Relaxed surfaces of MoRuB8 (Pmma)

Miller indices refer to the conventional cell with roughly a = 10.8 Å, b = 2.9 Å, c = 5.1 Å. A slab's termination, or an adsorbate's site, needn't be the most stable one. Unless it was free, the lattice is the bulk crystal's, which may come from another functional.

A (001) slab (32 B, 4 Mo and 4 Ru atoms), relaxed in r2SCAN:
40
Lattice="2.9299 0 0 0 10.7999 0 0 0 23.0721" pbc="T T F"
B 1.465 1.122 7.317
B 1.465 4.278 7.317
B 1.465 5.916 7.345
B 1.465 10.284 7.345
Ru 1.465 8.1 7.514
Mo 0 2.7 8.033
B 0 0.446 8.076
B 0 4.954 8.076
B 0 6.648 8.154
B 0 9.552 8.154
B 0 1.251 9.781
B 0 4.149 9.781
B 0 5.846 9.884
Mo 0 8.1 9.88
B 0 10.354 9.884
Ru 1.465 2.7 10.63
B 1.465 0.476 10.676
B 1.465 4.924 10.676
B 1.465 6.616 10.713
B 1.465 9.583 10.713
B 1.465 1.216 12.359
B 1.465 4.183 12.359
B 1.465 5.876 12.396
Ru 1.465 8.1 12.442
B 1.465 10.324 12.396
B 0 0.446 13.188
Mo 0 2.7 13.192
B 0 4.954 13.188
B 0 6.65 13.292
B 0 9.549 13.292
B 0 1.248 14.918
B 0 4.152 14.918
B 0 5.846 14.996
Mo 0 8.1 15.039
B 0 10.354 14.996
Ru 1.465 2.7 15.559
B 1.465 0.516 15.727
B 1.465 4.884 15.727
B 1.465 6.522 15.755
B 1.465 9.677 15.755

A (001) slab with H2O added as an adsorbate (96 B, 2 H, 12 Mo, 1 O and 12 Ru atoms), relaxed in r2SCAN with the first 60 atoms held:
123
Lattice="8.7898 0 0 0 10.7999 0 0 0 23.0721" pbc="T T F"
B 1.465 1.122 6.067
B 4.395 1.122 6.067
B 7.325 1.122 6.067
B 1.465 4.278 6.067
B 4.395 4.278 6.067
B 7.325 4.278 6.067
B 1.465 5.916 6.095
B 4.395 5.916 6.095
B 7.325 5.916 6.095
B 1.465 10.284 6.095
B 4.395 10.284 6.095
B 7.325 10.284 6.095
Ru 1.465 8.1 6.264
Ru 4.395 8.1 6.264
Ru 7.325 8.1 6.264
B 0 0.446 6.826
B 2.93 0.446 6.826
B 5.86 0.446 6.826
Mo 0 2.7 6.783
Mo 2.93 2.7 6.783
Mo 5.86 2.7 6.783
B 0 4.954 6.826
B 2.93 4.954 6.826
B 5.86 4.954 6.826
B 0 6.648 6.904
B 2.93 6.648 6.904
B 5.86 6.648 6.904
B 0 9.552 6.904
B 2.93 9.552 6.904
B 5.86 9.552 6.904
B 0 1.251 8.531
B 2.93 1.251 8.531
B 5.86 1.251 8.531
B 0 4.149 8.531
B 2.93 4.149 8.531
B 5.86 4.149 8.531
B 0 5.846 8.634
B 2.93 5.846 8.634
B 5.86 5.846 8.634
Mo 0 8.1 8.63
Mo 2.93 8.1 8.63
Mo 5.86 8.1 8.63
B 0 10.354 8.634
B 2.93 10.354 8.634
B 5.86 10.354 8.634
B 1.465 0.476 9.426
B 4.395 0.476 9.426
B 7.325 0.476 9.426
Ru 1.465 2.7 9.38
Ru 4.395 2.7 9.38
Ru 7.325 2.7 9.38
B 1.465 4.924 9.426
B 4.395 4.924 9.426
B 7.325 4.924 9.426
B 1.465 6.616 9.463
B 4.395 6.616 9.463
B 7.325 6.616 9.463
B 1.465 9.583 9.463
B 4.395 9.583 9.463
B 7.325 9.583 9.463
B 1.465 1.213 11.111
B 4.394 1.217 11.112
B 7.326 1.217 11.112
B 1.465 4.187 11.111
B 4.394 4.183 11.112
B 7.326 4.183 11.112
B 1.465 5.879 11.142
B 4.395 5.875 11.141
B 7.326 5.876 11.142
B 1.465 10.321 11.142
B 4.395 10.324 11.141
B 7.326 10.324 11.142
Ru 1.465 8.1 11.192
Ru 4.4 8.1 11.194
Ru 7.32 8.1 11.194
B 0.001 0.446 11.94
B 2.929 0.446 11.939
B 5.86 0.449 11.938
Mo 0.006 2.7 11.947
Mo 2.923 2.7 11.946
Mo 5.86 2.7 11.947
B 0.001 4.954 11.94
B 2.929 4.954 11.939
B 5.86 4.951 11.938
B 5.86 6.649 12.044
B 2.932 6.654 12.04
B 8.789 6.654 12.041
B 2.932 9.546 12.04
B 8.789 9.546 12.041
B 5.86 9.551 12.044
B 0.007 1.25 13.667
B 2.923 1.249 13.665
B 5.861 1.249 13.673
B 0.007 4.15 13.667
B 2.923 4.151 13.665
B 5.861 4.151 13.673
B 0.01 5.844 13.738
B 2.921 5.844 13.734
B 5.861 5.844 13.744
B 0.01 10.356 13.738
B 2.921 10.356 13.734
B 5.861 10.355 13.744
Mo 2.934 8.1 13.788
Mo 5.86 8.1 13.788
Mo 8.787 8.1 13.788
Ru 4.392 2.7 14.302
Ru 7.328 2.7 14.307
Ru 1.465 2.7 14.367
B 1.465 0.487 14.461
B 4.395 0.52 14.471
B 7.324 0.518 14.469
B 1.465 4.913 14.461
B 4.395 4.88 14.471
B 7.324 4.882 14.469
B 1.467 6.529 14.525
B 4.392 6.521 14.495
B 7.329 6.522 14.496
B 1.467 9.671 14.525
B 4.392 9.678 14.495
B 7.329 9.677 14.496
O 1.53 2.7 16.674
H 2.043 1.927 16.94
H 2.043 3.473 16.94

A (001) slab with H2O added as an adsorbate (96 B, 2 H, 12 Mo, 1 O and 12 Ru atoms), relaxed in r2SCAN with the first 60 atoms held:
123
Lattice="8.7898 0 0 0 10.7999 0 0 0 23.0721" pbc="T T F"
B 1.465 1.122 6.067
B 4.395 1.122 6.067
B 7.325 1.122 6.067
B 1.465 4.278 6.067
B 4.395 4.278 6.067
B 7.325 4.278 6.067
B 1.465 5.916 6.095
B 4.395 5.916 6.095
B 7.325 5.916 6.095
B 1.465 10.284 6.095
B 4.395 10.284 6.095
B 7.325 10.284 6.095
Ru 1.465 8.1 6.264
Ru 4.395 8.1 6.264
Ru 7.325 8.1 6.264
B 0 0.446 6.826
B 2.93 0.446 6.826
B 5.86 0.446 6.826
Mo 0 2.7 6.783
Mo 2.93 2.7 6.783
Mo 5.86 2.7 6.783
B 0 4.954 6.826
B 2.93 4.954 6.826
B 5.86 4.954 6.826
B 0 6.648 6.904
B 2.93 6.648 6.904
B 5.86 6.648 6.904
B 0 9.552 6.904
B 2.93 9.552 6.904
B 5.86 9.552 6.904
B 0 1.251 8.531
B 2.93 1.251 8.531
B 5.86 1.251 8.531
B 0 4.149 8.531
B 2.93 4.149 8.531
B 5.86 4.149 8.531
B 0 5.846 8.634
B 2.93 5.846 8.634
B 5.86 5.846 8.634
Mo 0 8.1 8.63
Mo 2.93 8.1 8.63
Mo 5.86 8.1 8.63
B 0 10.354 8.634
B 2.93 10.354 8.634
B 5.86 10.354 8.634
B 1.465 0.476 9.426
B 4.395 0.476 9.426
B 7.325 0.476 9.426
Ru 1.465 2.7 9.38
Ru 4.395 2.7 9.38
Ru 7.325 2.7 9.38
B 1.465 4.924 9.426
B 4.395 4.924 9.426
B 7.325 4.924 9.426
B 1.465 6.616 9.463
B 4.395 6.616 9.463
B 7.325 6.616 9.463
B 1.465 9.583 9.463
B 4.395 9.583 9.463
B 7.325 9.583 9.463
B 1.464 1.217 11.099
B 4.4 1.215 11.106
B 7.319 1.216 11.105
B 1.465 4.181 11.108
B 4.399 4.181 11.11
B 7.321 4.181 11.11
B 1.465 5.873 11.141
B 4.394 5.874 11.144
B 7.327 5.874 11.145
Ru 1.463 8.099 11.193
Ru 4.396 8.1 11.195
Ru 7.327 8.1 11.198
B 1.464 10.322 11.153
B 4.391 10.322 11.157
B 7.329 10.322 11.161
B 5.859 0.444 11.948
B 0.003 0.457 11.92
B 2.925 0.453 11.924
Mo 2.931 2.694 11.939
Mo 5.86 2.694 11.947
Mo 8.788 2.695 11.941
B 0 4.947 11.935
B 2.93 4.947 11.935
B 5.86 4.949 11.941
B 0.002 6.647 12.04
B 2.929 6.646 12.036
B 5.861 6.651 12.047
B 5.86 9.545 12.054
B 0.009 9.554 12.066
B 2.922 9.553 12.054
B 2.936 1.233 13.643
B 8.784 1.227 13.641
B 5.858 1.243 13.677
B 5.859 4.146 13.676
B 0 4.152 13.667
B 2.931 4.15 13.667
B 2.926 5.84 13.746
B 5.86 5.837 13.749
B 0.005 5.843 13.753
Mo 2.94 8.073 13.761
Mo 5.86 8.09 13.799
Mo 8.782 8.077 13.771
B 0.001 10.33 13.839
B 2.929 10.331 13.794
B 5.858 10.347 13.76
Ru 1.465 2.697 14.282
Ru 4.394 2.696 14.31
Ru 7.325 2.696 14.307
B 1.463 0.567 14.417
B 4.389 0.507 14.489
B 7.325 0.51 14.481
B 1.466 4.873 14.477
B 4.396 4.875 14.475
B 7.325 4.874 14.475
B 1.469 6.533 14.531
B 4.39 6.515 14.5
B 7.327 6.516 14.5
B 4.395 9.67 14.525
B 7.315 9.665 14.522
B 1.474 9.675 14.681
O 1.531 9.41 16.27
H 1.743 8.462 16.41
H 2.21 9.964 16.694

A (001) slab with NH3 added as an adsorbate (96 B, 3 H, 12 Mo, 1 N and 12 Ru atoms), relaxed in r2SCAN with the first 60 atoms held:
124
Lattice="8.7898 0 0 0 10.7999 0 0 0 23.0721" pbc="T T F"
B 1.465 1.122 6.067
B 4.395 1.122 6.067
B 7.325 1.122 6.067
B 1.465 4.278 6.067
B 4.395 4.278 6.067
B 7.325 4.278 6.067
B 1.465 5.916 6.095
B 4.395 5.916 6.095
B 7.325 5.916 6.095
B 1.465 10.284 6.095
B 4.395 10.284 6.095
B 7.325 10.284 6.095
Ru 1.465 8.1 6.264
Ru 4.395 8.1 6.264
Ru 7.325 8.1 6.264
B 0 0.446 6.826
B 2.93 0.446 6.826
B 5.86 0.446 6.826
Mo 0 2.7 6.783
Mo 2.93 2.7 6.783
Mo 5.86 2.7 6.783
B 0 4.954 6.826
B 2.93 4.954 6.826
B 5.86 4.954 6.826
B 0 6.648 6.904
B 2.93 6.648 6.904
B 5.86 6.648 6.904
B 0 9.552 6.904
B 2.93 9.552 6.904
B 5.86 9.552 6.904
B 0 1.251 8.531
B 2.93 1.251 8.531
B 5.86 1.251 8.531
B 0 4.149 8.531
B 2.93 4.149 8.531
B 5.86 4.149 8.531
B 0 5.846 8.634
B 2.93 5.846 8.634
B 5.86 5.846 8.634
Mo 0 8.1 8.63
Mo 2.93 8.1 8.63
Mo 5.86 8.1 8.63
B 0 10.354 8.634
B 2.93 10.354 8.634
B 5.86 10.354 8.634
B 1.465 0.476 9.426
B 4.395 0.476 9.426
B 7.325 0.476 9.426
Ru 1.465 2.7 9.38
Ru 4.395 2.7 9.38
Ru 7.325 2.7 9.38
B 1.465 4.924 9.426
B 4.395 4.924 9.426
B 7.325 4.924 9.426
B 1.465 6.616 9.463
B 4.395 6.616 9.463
B 7.325 6.616 9.463
B 1.465 9.583 9.463
B 4.395 9.583 9.463
B 7.325 9.583 9.463
B 1.458 1.215 11.105
B 4.395 1.216 11.098
B 7.332 1.215 11.105
B 1.46 4.182 11.109
B 4.395 4.181 11.107
B 7.33 4.182 11.109
B 1.466 5.874 11.144
B 4.395 5.873 11.141
B 7.323 5.874 11.144
Ru 1.465 8.1 11.198
Ru 4.395 8.099 11.193
Ru 7.325 8.1 11.197
B 1.47 10.321 11.16
B 4.395 10.321 11.15
B 7.32 10.321 11.16
B 2.936 0.454 11.922
B 5.854 0.454 11.922
Mo 0 2.694 11.947
Mo 2.927 2.695 11.935
Mo 5.863 2.695 11.935
B 2.929 4.947 11.933
B 5.861 4.947 11.933
B 0 4.95 11.942
B 0 0.443 11.951
B 2.931 6.646 12.036
B 5.859 6.646 12.036
B 0 6.652 12.048
B 0 9.545 12.058
B 2.939 9.554 12.061
B 5.85 9.554 12.061
B 2.918 1.233 13.636
B 5.872 1.233 13.636
B 0 1.243 13.68
B 0 4.146 13.675
B 2.928 4.15 13.664
B 5.861 4.15 13.664
B 0 5.836 13.749
B 2.934 5.841 13.746
B 5.855 5.841 13.746
Mo 0 8.089 13.803
Mo 2.922 8.073 13.766
Mo 5.868 8.073 13.766
B 0 10.346 13.76
B 2.934 10.33 13.807
B 5.856 10.33 13.807
Ru 1.465 2.697 14.31
Ru 4.395 2.697 14.273
Ru 7.325 2.697 14.31
B 4.395 0.579 14.382
B 1.47 0.507 14.49
B 7.32 0.507 14.49
B 1.464 4.875 14.473
B 4.395 4.872 14.473
B 7.325 4.875 14.473
B 1.47 6.516 14.499
B 4.395 6.531 14.524
B 7.32 6.516 14.499
B 1.464 9.669 14.53
B 7.326 9.669 14.53
B 4.395 9.68 14.702
N 4.397 9.549 16.31
H 4.397 8.569 16.596
H 3.569 10.004 16.697
H 5.226 10.003 16.694

A (001) slab with NH3 added as an adsorbate (96 B, 3 H, 12 Mo, 1 N and 12 Ru atoms), relaxed in r2SCAN with the first 60 atoms held:
124
Lattice="8.7898 0 0 0 10.7999 0 0 0 23.0721" pbc="T T F"
B 1.465 1.122 6.067
B 4.395 1.122 6.067
B 7.325 1.122 6.067
B 1.465 4.278 6.067
B 4.395 4.278 6.067
B 7.325 4.278 6.067
B 1.465 5.916 6.095
B 4.395 5.916 6.095
B 7.325 5.916 6.095
B 1.465 10.284 6.095
B 4.395 10.284 6.095
B 7.325 10.284 6.095
Ru 1.465 8.1 6.264
Ru 4.395 8.1 6.264
Ru 7.325 8.1 6.264
B 0 0.446 6.826
B 2.93 0.446 6.826
B 5.86 0.446 6.826
Mo 0 2.7 6.783
Mo 2.93 2.7 6.783
Mo 5.86 2.7 6.783
B 0 4.954 6.826
B 2.93 4.954 6.826
B 5.86 4.954 6.826
B 0 6.648 6.904
B 2.93 6.648 6.904
B 5.86 6.648 6.904
B 0 9.552 6.904
B 2.93 9.552 6.904
B 5.86 9.552 6.904
B 0 1.251 8.531
B 2.93 1.251 8.531
B 5.86 1.251 8.531
B 0 4.149 8.531
B 2.93 4.149 8.531
B 5.86 4.149 8.531
B 0 5.846 8.634
B 2.93 5.846 8.634
B 5.86 5.846 8.634
Mo 0 8.1 8.63
Mo 2.93 8.1 8.63
Mo 5.86 8.1 8.63
B 0 10.354 8.634
B 2.93 10.354 8.634
B 5.86 10.354 8.634
B 1.465 0.476 9.426
B 4.395 0.476 9.426
B 7.325 0.476 9.426
Ru 1.465 2.7 9.38
Ru 4.395 2.7 9.38
Ru 7.325 2.7 9.38
B 1.465 4.924 9.426
B 4.395 4.924 9.426
B 7.325 4.924 9.426
B 1.465 6.616 9.463
B 4.395 6.616 9.463
B 7.325 6.616 9.463
B 1.465 9.583 9.463
B 4.395 9.583 9.463
B 7.325 9.583 9.463
B 1.465 1.213 11.111
B 4.394 1.216 11.113
B 7.325 1.216 11.113
B 1.465 4.187 11.111
B 4.394 4.183 11.113
B 7.325 4.184 11.113
B 1.465 5.879 11.143
B 4.394 5.876 11.142
B 7.325 5.876 11.142
B 1.465 10.321 11.143
B 4.394 10.324 11.142
B 7.325 10.324 11.142
Ru 1.465 8.1 11.192
Ru 4.401 8.1 11.195
Ru 7.319 8.1 11.195
B 0.001 0.447 11.939
B 2.928 0.447 11.939
B 5.86 0.448 11.939
Mo 0.005 2.7 11.941
Mo 2.925 2.7 11.942
Mo 5.86 2.7 11.947
B 0.001 4.953 11.939
B 2.929 4.953 11.939
B 5.86 4.952 11.938
B 5.86 6.649 12.044
B 2.931 6.654 12.041
B 8.788 6.654 12.041
B 2.931 9.546 12.041
B 8.788 9.546 12.041
B 5.86 9.551 12.044
B 0.01 1.253 13.665
B 2.919 1.252 13.665
B 5.859 1.25 13.672
B 0.011 4.147 13.665
B 2.919 4.148 13.665
B 5.859 4.15 13.672
B 0.011 5.842 13.738
B 2.918 5.842 13.738
B 5.86 5.844 13.74
B 0.011 10.358 13.739
B 2.918 10.357 13.738
B 5.86 10.357 13.74
Mo 2.933 8.1 13.787
Mo 5.86 8.1 13.79
Mo 8.786 8.1 13.787
Ru 4.39 2.701 14.307
Ru 7.329 2.701 14.306
Ru 1.465 2.7 14.39
B 1.465 0.481 14.465
B 4.395 0.521 14.471
B 7.324 0.521 14.471
B 1.465 4.918 14.466
B 4.395 4.88 14.47
B 7.324 4.88 14.469
B 1.465 6.53 14.533
B 4.391 6.521 14.494
B 7.329 6.521 14.493
B 1.465 9.669 14.532
B 4.391 9.679 14.494
B 7.328 9.679 14.494
N 1.475 2.673 16.612
H 2.225 2.082 16.952
H 0.598 2.296 16.954
H 1.593 3.607 16.988
